Relaxed structures: F-43m BP(100) on 4H SiC(10-10)

6 cells of BP(100) on 2 of SiC(10-10), with [011] along [1-210]; the film is strained by +4.8% and −4.0% in the plane and −0.2% along its normal. The learned potential PET-MAD placed the film on the substrate, for up to three pairs of terminations. DFT then relaxed up to 6 Å on each side of the interface, with the rest of the substrate held and the rest of the film rigid, and the same atoms of each slab alone.

The interface (60 B, 56 C, 60 P and 56 Si atoms), relaxed in r2SCAN+rVV10:
232
Lattice="-6.1479 0 0 -3.074 -10.0628 0 0 0 53.76" pbc="T T F"
C -7.686 -9.369 6.886
C -4.612 -9.369 6.886
Si -7.686 -7.664 6.948
Si -4.612 -7.664 6.948
C -6.15 -6.804 7.505
C -3.076 -6.804 7.505
Si -6.15 -0.078 7.495
Si -3.076 -0.078 7.495
C -6.15 -1.869 7.732
C -3.076 -1.869 7.732
Si -6.15 -4.997 7.801
Si -3.076 -4.997 7.801
C -4.612 -4.374 8.539
C -1.538 -4.374 8.539
Si -4.613 -2.442 8.467
Si -1.539 -2.442 8.467
C -6.149 -9.436 9.413
C -3.075 -9.436 9.413
Si -6.148 -7.596 9.448
Si -3.074 -7.596 9.448
Si -7.686 -10.061 10.284
Si -4.612 -10.061 10.284
C -7.686 -6.894 10.271
C -4.612 -6.894 10.271
Si -4.611 -5.016 10.344
Si -1.537 -5.016 10.344
C -4.612 -1.884 10.32
C -1.538 -1.884 10.32
C -6.149 -4.399 11.188
C -3.075 -4.399 11.188
Si -6.148 -2.484 11.182
Si -3.074 -2.484 11.182
C -7.685 -9.438 12.078
C -4.611 -9.438 12.078
Si -7.685 -7.546 12.078
Si -4.611 -7.546 12.078
Si -6.148 -10.062 12.965
Si -3.074 -10.062 12.965
C -6.148 -6.916 12.965
C -3.074 -6.916 12.965
Si -6.148 -5.03 12.965
Si -3.074 -5.03 12.965
C -6.148 -1.884 12.965
C -3.074 -1.884 12.965
C -4.611 -4.407 13.852
C -1.537 -4.407 13.852
Si -4.611 -2.515 13.852
Si -1.537 -2.515 13.852
C -6.148 -9.438 14.74
C -3.074 -9.438 14.74
Si -6.148 -7.546 14.74
Si -3.074 -7.546 14.74
Si -7.685 -10.062 15.627
Si -4.611 -10.062 15.627
C -7.685 -6.916 15.627
C -4.611 -6.916 15.627
Si -4.611 -5.03 15.627
Si -1.537 -5.03 15.627
C -4.611 -1.884 15.627
C -1.537 -1.884 15.627
C -6.148 -4.407 16.514
C -3.074 -4.407 16.514
Si -6.148 -2.515 16.514
Si -3.074 -2.515 16.514
C -7.685 -9.438 17.402
C -4.611 -9.438 17.402
Si -7.685 -7.546 17.402
Si -4.611 -7.546 17.402
Si -6.148 -10.062 18.289
Si -3.074 -10.062 18.289
C -6.148 -6.916 18.289
C -3.074 -6.916 18.289
Si -6.148 -5.03 18.289
Si -3.074 -5.03 18.289
C -6.148 -1.884 18.289
C -3.074 -1.884 18.289
C -4.611 -4.407 19.177
C -1.537 -4.407 19.177
Si -4.611 -2.515 19.177
Si -1.537 -2.515 19.177
C -6.169 -9.434 20.05
C -3.105 -9.431 20.051
Si -6.134 -7.544 20.082
Si -3.09 -7.542 20.082
Si -7.718 -10.058 20.913
Si -4.642 -10.045 20.939
C -7.682 -6.907 20.908
Si -7.673 -5.032 20.944
C -4.604 -1.881 20.933
Si -4.6 -5.041 20.964
C -1.53 -1.876 20.951
C -4.607 -6.921 21.069
C -6.131 -4.397 21.841
C -3.06 -4.409 21.841
Si -6.126 -2.506 21.829
Si -3.069 -2.524 21.812
Si -7.684 -7.548 22.65
C -7.767 -9.424 22.655
C -4.685 -9.43 22.72
Si -4.616 -7.55 22.965
Si -3.179 -0.056 23.527
Si -6.138 -5.031 23.6
Si -3.013 -5.043 23.606
C -6.089 -1.913 23.597
C -3.075 -1.933 23.576
C -6.305 -6.888 23.726
C -2.873 -6.894 23.742
Si -0.072 -0.013 23.654
Si -1.498 -2.469 24.424
C -1.496 -4.316 24.518
C -4.566 -4.511 24.55
Si -4.564 -2.557 24.608
B -7.583 -6.968 24.928
B -4.065 -9.709 25.414
P -4.363 -0.04 25.458
P -7.581 -5.252 26.074
P -4.495 -5.323 26.202
P -1.361 -1.33 26.329
P -7.497 -8.237 26.365
P -4.405 -8.104 26.374
B -4.427 -1.633 26.424
B -6.037 -5.006 27.278
B -2.929 -4.998 27.283
B -5.873 -1.574 27.368
B -2.971 -1.553 27.376
B -5.954 -8.236 27.494
B -2.881 -8.236 27.518
P -5.989 -3.271 28.413
P -2.89 -3.262 28.414
P -9.037 -9.98 28.534
P -5.983 -9.971 28.532
P -5.995 -6.581 28.543
P -2.889 -6.573 28.551
B -4.439 -3.277 29.589
B -1.365 -3.286 29.612
B -4.438 -9.959 29.672
B -7.511 -9.943 29.692
B -7.513 -6.577 29.707
B -4.442 -6.572 29.68
P -4.438 -1.586 30.742
P -1.365 -1.589 30.744
P -7.514 -8.274 30.775
P -4.439 -8.276 30.762
P -7.51 -4.912 30.769
P -4.437 -4.909 30.758
B -5.975 -8.278 31.922
B -2.901 -8.278 31.922
B -5.975 -4.924 31.922
B -2.901 -4.924 31.922
B -5.975 -1.569 31.922
B -2.901 -1.569 31.922
P -9.048 -9.955 33.016
P -5.974 -9.955 33.016
P -5.974 -6.601 33.016
P -2.9 -6.601 33.016
P -5.974 -3.246 33.016
P -2.9 -3.246 33.016
B -7.512 -9.955 34.182
B -4.438 -9.955 34.182
B -7.512 -6.601 34.182
B -4.438 -6.601 34.182
B -4.438 -3.247 34.182
B -1.364 -3.247 34.182
P -7.511 -8.278 35.276
P -4.437 -8.278 35.276
P -7.511 -4.923 35.276
P -4.437 -4.923 35.276
P -4.437 -1.569 35.276
P -1.363 -1.569 35.276
B -5.975 -8.278 36.442
B -2.901 -8.278 36.442
B -5.975 -4.924 36.442
B -2.901 -4.924 36.442
B -5.975 -1.569 36.442
B -2.901 -1.569 36.442
P -9.048 -9.955 37.536
P -5.974 -9.955 37.536
P -5.974 -6.601 37.536
P -2.9 -6.601 37.536
P -5.974 -3.246 37.536
P -2.9 -3.246 37.536
B -7.512 -9.955 38.701
B -4.438 -9.955 38.701
B -7.512 -6.601 38.701
B -4.438 -6.601 38.701
B -4.438 -3.247 38.701
B -1.364 -3.247 38.701
P -7.511 -8.278 39.796
P -4.437 -8.278 39.796
P -7.511 -4.923 39.796
P -4.437 -4.923 39.796
P -4.437 -1.569 39.796
P -1.363 -1.569 39.796
B -5.975 -8.278 40.961
B -2.901 -8.278 40.961
B -5.975 -4.924 40.961
B -2.901 -4.924 40.961
B -5.975 -1.569 40.961
B -2.901 -1.569 40.961
P -9.048 -9.955 42.056
P -5.974 -9.955 42.056
P -5.974 -6.601 42.056
P -2.9 -6.601 42.056
P -5.974 -3.246 42.056
P -2.9 -3.246 42.056
B -7.511 -9.953 43.215
B -4.436 -9.953 43.222
B -7.51 -6.598 43.222
B -4.437 -6.599 43.215
B -4.436 -3.244 43.222
B -1.363 -3.244 43.215
P -7.51 -8.28 44.305
P -4.436 -8.27 44.306
P -7.511 -4.915 44.306
P -4.436 -4.926 44.305
P -4.436 -1.561 44.306
P -1.362 -1.572 44.305
B -5.974 -8.277 45.48
B -2.9 -8.271 45.479
B -5.974 -4.917 45.479
B -2.9 -4.922 45.48
B -5.974 -1.568 45.48
B -2.9 -1.563 45.479
P -5.779 -9.951 46.628
P -3.083 -9.951 46.616
P -6.157 -6.597 46.616
P -2.705 -6.597 46.628
P -5.779 -3.243 46.628
P -3.083 -3.242 46.616
B -7.506 -9.95 46.919
B -4.432 -6.596 46.919
B -1.358 -3.241 46.919

The strained slab of F-43m BP(100) alone (60 B and 60 P atoms), relaxed in r2SCAN+rVV10:
120
Lattice="-6.1479 0 0 -3.074 -10.0628 0 0 0 35.84" pbc="T T F"
P -8.063 -9.94 7.025
B -3.812 -9.717 7.476
B -7.532 -6.428 7.779
P -7.531 -4.691 7.935
P -4.446 -5.377 7.997
P -1.399 -1.286 8.07
P -4.416 -8.03 8.221
P -7.544 -8.23 8.269
B -4.543 -1.148 8.479
B -3.026 -1.462 9.143
B -5.947 -5.06 9.206
B -2.965 -5.028 9.216
B -5.973 -1.631 9.179
B -5.957 -8.279 9.357
B -2.922 -8.226 9.445
P -5.986 -3.295 10.292
P -2.944 -3.233 10.259
P -9.026 -9.977 10.412
P -5.984 -9.966 10.398
P -6.014 -6.614 10.435
P -2.903 -6.572 10.474
B -4.439 -9.975 11.544
B -4.455 -3.264 11.482
B -1.392 -3.285 11.454
B -7.507 -9.953 11.576
B -7.525 -6.608 11.609
B -4.464 -6.593 11.578
P -4.45 -8.289 12.649
P -7.528 -4.919 12.643
P -4.455 -4.915 12.642
P -4.449 -1.587 12.633
P -1.379 -1.601 12.62
P -7.524 -8.29 12.668
B -5.989 -8.29 13.807
B -2.915 -8.29 13.807
B -5.989 -4.936 13.807
B -2.915 -4.936 13.807
B -5.989 -1.582 13.807
B -2.915 -1.582 13.807
P -9.062 -9.967 14.901
P -5.988 -9.967 14.901
P -5.988 -6.613 14.901
P -2.914 -6.613 14.901
P -5.988 -3.259 14.901
P -2.914 -3.259 14.901
B -7.526 -9.967 16.067
B -4.452 -9.967 16.067
B -7.526 -6.613 16.067
B -4.452 -6.613 16.067
B -4.452 -3.259 16.067
B -1.378 -3.259 16.067
P -7.525 -8.29 17.161
P -4.451 -8.29 17.161
P -7.525 -4.936 17.161
P -4.451 -4.936 17.161
P -4.451 -1.581 17.161
P -1.377 -1.581 17.161
B -5.989 -8.29 18.326
B -2.915 -8.29 18.326
B -5.989 -4.936 18.326
B -2.915 -4.936 18.326
B -5.989 -1.582 18.326
B -2.915 -1.582 18.326
P -9.062 -9.967 19.421
P -5.988 -9.967 19.421
P -5.988 -6.613 19.421
P -2.914 -6.613 19.421
P -5.988 -3.259 19.421
P -2.914 -3.259 19.421
B -7.526 -9.967 20.586
B -4.452 -9.967 20.586
B -7.526 -6.613 20.586
B -4.452 -6.613 20.586
B -4.452 -3.259 20.586
B -1.378 -3.259 20.586
P -7.525 -8.29 21.681
P -4.451 -8.29 21.681
P -7.525 -4.936 21.681
P -4.451 -4.936 21.681
P -4.451 -1.581 21.681
P -1.377 -1.581 21.681
B -5.989 -8.29 22.846
B -2.915 -8.29 22.846
B -5.989 -4.936 22.846
B -2.915 -4.936 22.846
B -5.989 -1.582 22.846
B -2.915 -1.582 22.846
P -9.062 -9.967 23.941
P -5.988 -9.967 23.941
P -5.988 -6.613 23.941
P -2.914 -6.613 23.941
P -5.988 -3.259 23.941
P -2.914 -3.259 23.941
B -7.525 -9.965 25.099
B -4.45 -9.965 25.107
B -7.524 -6.611 25.107
B -4.451 -6.611 25.099
B -4.45 -3.256 25.107
B -1.377 -3.257 25.099
P -7.523 -8.293 26.19
P -4.45 -8.282 26.191
P -7.524 -4.928 26.191
P -4.449 -4.938 26.19
P -4.45 -1.573 26.191
P -1.375 -1.584 26.19
B -5.987 -8.289 27.364
B -2.914 -8.283 27.364
B -5.988 -4.929 27.364
B -2.913 -4.935 27.364
B -5.987 -1.58 27.364
B -2.914 -1.575 27.364
P -5.792 -9.964 28.513
P -3.096 -9.963 28.501
P -6.17 -6.609 28.501
P -2.718 -6.609 28.513
P -5.792 -3.255 28.513
P -3.096 -3.255 28.501
B -7.519 -9.962 28.804
B -4.445 -6.608 28.804
B -1.371 -3.254 28.804

The interface (60 B, 56 C, 60 P and 56 Si atoms), relaxed in r2SCAN+rVV10:
232
Lattice="-6.1479 0 0 -3.074 -10.0628 0 0 0 56" pbc="T T F"
C -7.686 -9.369 7.291
C -4.612 -9.369 7.291
Si -7.686 -7.664 7.352
Si -4.612 -7.664 7.352
C -6.15 -6.804 7.91
C -3.076 -6.804 7.91
Si -6.15 -0.078 7.9
Si -3.076 -0.078 7.9
C -6.15 -1.869 8.137
C -3.076 -1.869 8.137
Si -6.15 -4.997 8.206
Si -3.076 -4.997 8.206
C -4.612 -4.374 8.944
C -1.538 -4.374 8.944
Si -4.613 -2.442 8.872
Si -1.539 -2.442 8.872
C -6.149 -9.436 9.818
C -3.075 -9.436 9.818
Si -6.148 -7.596 9.852
Si -3.074 -7.596 9.852
Si -7.686 -10.061 10.688
Si -4.612 -10.061 10.688
C -7.686 -6.894 10.676
C -4.612 -6.894 10.676
Si -4.611 -5.016 10.748
Si -1.537 -5.016 10.748
C -4.612 -1.884 10.725
C -1.538 -1.884 10.725
C -6.149 -4.399 11.593
C -3.075 -4.399 11.593
Si -6.148 -2.484 11.587
Si -3.074 -2.484 11.587
C -7.685 -9.438 12.482
C -4.611 -9.438 12.482
Si -7.685 -7.546 12.482
Si -4.611 -7.546 12.482
Si -6.148 -10.062 13.37
Si -3.074 -10.062 13.37
C -6.148 -6.916 13.37
C -3.074 -6.916 13.37
Si -6.148 -5.03 13.37
Si -3.074 -5.03 13.37
C -6.148 -1.884 13.37
C -3.074 -1.884 13.37
C -4.611 -4.407 14.257
C -1.537 -4.407 14.257
Si -4.611 -2.515 14.257
Si -1.537 -2.515 14.257
C -6.148 -9.438 15.144
C -3.074 -9.438 15.144
Si -6.148 -7.546 15.144
Si -3.074 -7.546 15.144
Si -7.685 -10.062 16.032
Si -4.611 -10.062 16.032
C -7.685 -6.916 16.032
C -4.611 -6.916 16.032
Si -4.611 -5.03 16.032
Si -1.537 -5.03 16.032
C -4.611 -1.884 16.032
C -1.537 -1.884 16.032
C -6.148 -4.407 16.919
C -3.074 -4.407 16.919
Si -6.148 -2.515 16.919
Si -3.074 -2.515 16.919
C -7.685 -9.438 17.806
C -4.611 -9.438 17.806
Si -7.685 -7.546 17.806
Si -4.611 -7.546 17.806
Si -6.148 -10.062 18.694
Si -3.074 -10.062 18.694
C -6.148 -6.916 18.694
C -3.074 -6.916 18.694
Si -6.148 -5.03 18.694
Si -3.074 -5.03 18.694
C -6.148 -1.884 18.694
C -3.074 -1.884 18.694
C -4.611 -4.407 19.581
C -1.537 -4.407 19.581
Si -4.611 -2.515 19.581
Si -1.537 -2.515 19.581
C -6.165 -9.435 20.483
C -3.088 -9.428 20.466
Si -6.156 -7.536 20.473
Si -3.085 -7.533 20.481
Si -4.618 -10.053 21.345
C -4.599 -1.879 21.33
Si -7.715 -10.059 21.353
C -7.683 -6.921 21.354
C -4.635 -6.917 21.367
Si -7.678 -5.039 21.358
Si -4.612 -5.039 21.381
C -1.524 -1.876 21.353
C -3.048 -4.353 22.222
Si -6.117 -2.569 22.175
Si -3.07 -2.479 22.233
C -6.162 -4.459 22.315
C -4.638 -9.406 23.132
C -7.758 -9.424 23.162
Si -7.773 -7.508 23.161
Si -4.582 -7.502 23.186
C -3.095 -6.841 23.936
C -6.077 -1.937 23.874
Si -0.082 -0.082 23.944
Si -6.182 -9.967 24.006
Si -3.033 -5.033 23.96
C -6.189 -6.98 24.124
C -3.056 -1.796 24.059
Si -6.161 -5.056 24.193
Si -1.473 -2.535 24.765
C -4.546 -4.306 24.851
Si -4.591 -2.417 24.96
C -1.562 -4.382 25.121
P -6.368 -8.174 25.571
P -0.763 -1.009 26.182
P -3.975 -5.256 26.286
B -2.155 -4.666 26.721
B -5.183 -1.543 26.918
B -7.538 -8.098 27.169
B -5.763 -8.049 27.355
B -2.045 -1.205 27.491
B -5.137 -4.789 27.594
P -2.04 -6.39 28.031
P -8.183 -9.795 28.072
P -2.212 -3.026 28.116
P -5.339 -3.026 28.216
P -5.337 -9.644 28.36
P -5.352 -6.464 28.388
B -3.635 -9.739 29.298
B -3.631 -6.42 29.279
B -3.73 -3.063 29.344
B -6.848 -3.013 29.388
B -6.842 -9.775 29.485
B -6.868 -6.383 29.489
P -3.672 -8.076 30.439
P -3.703 -4.74 30.438
P -6.854 -8.078 30.532
P -6.821 -4.696 30.504
P -3.731 -1.394 30.497
P -0.649 -1.346 30.461
B -5.253 -8.075 31.61
B -5.254 -4.719 31.624
B -5.271 -1.381 31.645
B -2.184 -1.361 31.641
B -8.353 -8.077 31.685
B -2.201 -4.709 31.652
P -8.34 -9.752 32.74
P -5.266 -9.752 32.74
P -5.266 -6.397 32.74
P -2.192 -6.397 32.74
P -5.266 -3.043 32.74
P -2.192 -3.043 32.74
B -6.804 -9.752 33.906
B -3.73 -9.752 33.906
B -6.804 -6.397 33.906
B -3.73 -6.397 33.906
B -6.804 -3.043 33.906
B -3.73 -3.043 33.906
P -6.803 -8.074 35
P -3.729 -8.074 35
P -6.803 -4.72 35
P -3.729 -4.72 35
P -3.729 -1.366 35
P -0.655 -1.366 35
B -8.341 -8.075 36.166
B -5.267 -8.075 36.166
B -5.267 -4.72 36.166
B -2.193 -4.72 36.166
B -5.267 -1.366 36.166
B -2.193 -1.366 36.166
P -8.34 -9.752 37.26
P -5.266 -9.752 37.26
P -5.266 -6.397 37.26
P -2.192 -6.397 37.26
P -5.266 -3.043 37.26
P -2.192 -3.043 37.26
B -6.804 -9.752 38.426
B -3.73 -9.752 38.426
B -6.804 -6.397 38.426
B -3.73 -6.397 38.426
B -6.804 -3.043 38.426
B -3.73 -3.043 38.426
P -6.803 -8.074 39.52
P -3.729 -8.074 39.52
P -6.803 -4.72 39.52
P -3.729 -4.72 39.52
P -3.729 -1.366 39.52
P -0.655 -1.366 39.52
B -8.341 -8.075 40.686
B -5.267 -8.075 40.686
B -5.267 -4.72 40.686
B -2.193 -4.72 40.686
B -5.267 -1.366 40.686
B -2.193 -1.366 40.686
P -8.34 -9.752 41.78
P -5.266 -9.752 41.78
P -5.266 -6.397 41.78
P -2.192 -6.397 41.78
P -5.266 -3.043 41.78
P -2.192 -3.043 41.78
B -6.804 -9.752 42.946
B -3.73 -9.752 42.946
B -6.804 -6.397 42.946
B -3.73 -6.397 42.946
B -6.804 -3.043 42.946
B -3.73 -3.043 42.946
P -6.802 -8.074 44.014
P -3.728 -4.72 44.014
P -0.654 -1.365 44.014
P -3.729 -8.074 44.062
P -6.803 -4.72 44.062
P -3.729 -1.365 44.062
B -8.295 -8.072 45.202
B -5.309 -8.072 45.203
B -5.221 -4.718 45.202
B -2.236 -4.718 45.203
B -5.309 -1.363 45.203
B -2.147 -1.363 45.202
P -8.338 -9.747 46.319
P -5.262 -9.75 46.317
P -5.264 -6.393 46.319
P -2.188 -6.395 46.317
P -5.262 -3.041 46.317
P -2.19 -3.039 46.319
B -3.728 -9.259 47.331
B -3.725 -6.883 47.33
B -6.802 -5.904 47.331
B -6.799 -3.529 47.33
B -3.728 -2.55 47.331
B -3.725 -0.174 47.33
P -3.759 -8.068 48.754
P -6.833 -4.714 48.754
P -3.759 -1.36 48.754

The strained slab of F-43m BP(100) alone (60 B and 60 P atoms), relaxed in r2SCAN+rVV10:
120
Lattice="-6.1479 0 0 -3.074 -10.0628 0 0 0 38.4" pbc="T T F"
P -6.8 -8.613 7.761
P -3.726 -5.259 7.761
P -0.652 -1.904 7.761
B -7.883 -8.108 9.182
B -5.719 -8.107 9.182
B -4.809 -4.753 9.182
B -2.645 -4.753 9.182
B -5.718 -1.399 9.182
B -1.735 -1.399 9.182
P -8.398 -9.776 10.146
P -5.203 -9.777 10.147
P -5.324 -6.422 10.146
P -2.129 -6.423 10.147
P -5.203 -3.068 10.147
P -2.25 -3.068 10.147
B -6.8 -9.807 11.279
B -3.727 -6.453 11.279
B -6.8 -3.099 11.279
B -3.727 -9.714 11.372
B -6.8 -6.359 11.372
B -3.726 -3.005 11.372
P -6.801 -8.088 12.407
P -3.726 -8.073 12.449
P -6.8 -4.719 12.449
P -3.726 -4.734 12.407
P -3.726 -1.365 12.449
P -0.652 -1.38 12.407
B -8.329 -8.08 13.59
B -5.272 -8.08 13.59
B -5.254 -4.726 13.59
B -2.198 -4.726 13.59
B -5.272 -1.372 13.59
B -2.18 -1.372 13.59
P -8.337 -9.759 14.687
P -5.263 -9.759 14.687
P -5.263 -6.404 14.687
P -2.189 -6.404 14.687
P -5.263 -3.05 14.687
P -2.189 -3.05 14.687
B -6.801 -9.759 15.853
B -3.727 -9.759 15.853
B -6.801 -6.405 15.853
B -3.727 -6.405 15.853
B -6.801 -3.05 15.853
B -3.727 -3.05 15.853
P -6.8 -8.081 16.947
P -3.726 -8.081 16.947
P -6.8 -4.727 16.947
P -3.726 -4.727 16.947
P -3.726 -1.373 16.947
P -0.652 -1.373 16.947
B -8.338 -8.082 18.113
B -5.264 -8.082 18.113
B -5.264 -4.727 18.113
B -2.19 -4.727 18.113
B -5.264 -1.373 18.113
B -2.19 -1.373 18.113
P -8.337 -9.759 19.207
P -5.263 -9.759 19.207
P -5.263 -6.404 19.207
P -2.189 -6.404 19.207
P -5.263 -3.05 19.207
P -2.189 -3.05 19.207
B -6.801 -9.759 20.372
B -3.727 -9.759 20.372
B -6.801 -6.405 20.372
B -3.727 -6.405 20.372
B -6.801 -3.05 20.372
B -3.727 -3.05 20.372
P -6.8 -8.081 21.467
P -3.726 -8.081 21.467
P -6.8 -4.727 21.467
P -3.726 -4.727 21.467
P -3.726 -1.373 21.467
P -0.652 -1.373 21.467
B -8.338 -8.082 22.632
B -5.264 -8.082 22.632
B -5.264 -4.727 22.632
B -2.19 -4.727 22.632
B -5.264 -1.373 22.632
B -2.19 -1.373 22.632
P -8.337 -9.759 23.727
P -5.263 -9.759 23.727
P -5.263 -6.404 23.727
P -2.189 -6.404 23.727
P -5.263 -3.05 23.727
P -2.189 -3.05 23.727
B -6.801 -9.759 24.892
B -3.727 -9.759 24.892
B -6.801 -6.405 24.892
B -3.727 -6.405 24.892
B -6.801 -3.05 24.892
B -3.727 -3.05 24.892
P -6.8 -8.081 25.96
P -3.726 -8.081 26.009
P -6.8 -4.727 26.009
P -3.725 -4.727 25.96
P -3.726 -1.372 26.009
P -0.652 -1.372 25.96
B -8.293 -8.079 27.148
B -5.307 -8.079 27.149
B -5.219 -4.725 27.148
B -2.233 -4.725 27.149
B -5.307 -1.371 27.149
B -2.145 -1.37 27.148
P -8.335 -9.754 28.266
P -5.26 -9.757 28.263
P -5.261 -6.4 28.266
P -2.186 -6.402 28.263
P -5.26 -3.048 28.263
P -2.188 -3.046 28.266
B -3.726 -9.266 29.278
B -3.723 -6.89 29.276
B -6.799 -5.912 29.278
B -6.796 -3.536 29.276
B -3.726 -2.557 29.278
B -3.723 -0.181 29.276
P -3.756 -8.075 30.701
P -6.83 -4.721 30.701
P -3.756 -1.367 30.701
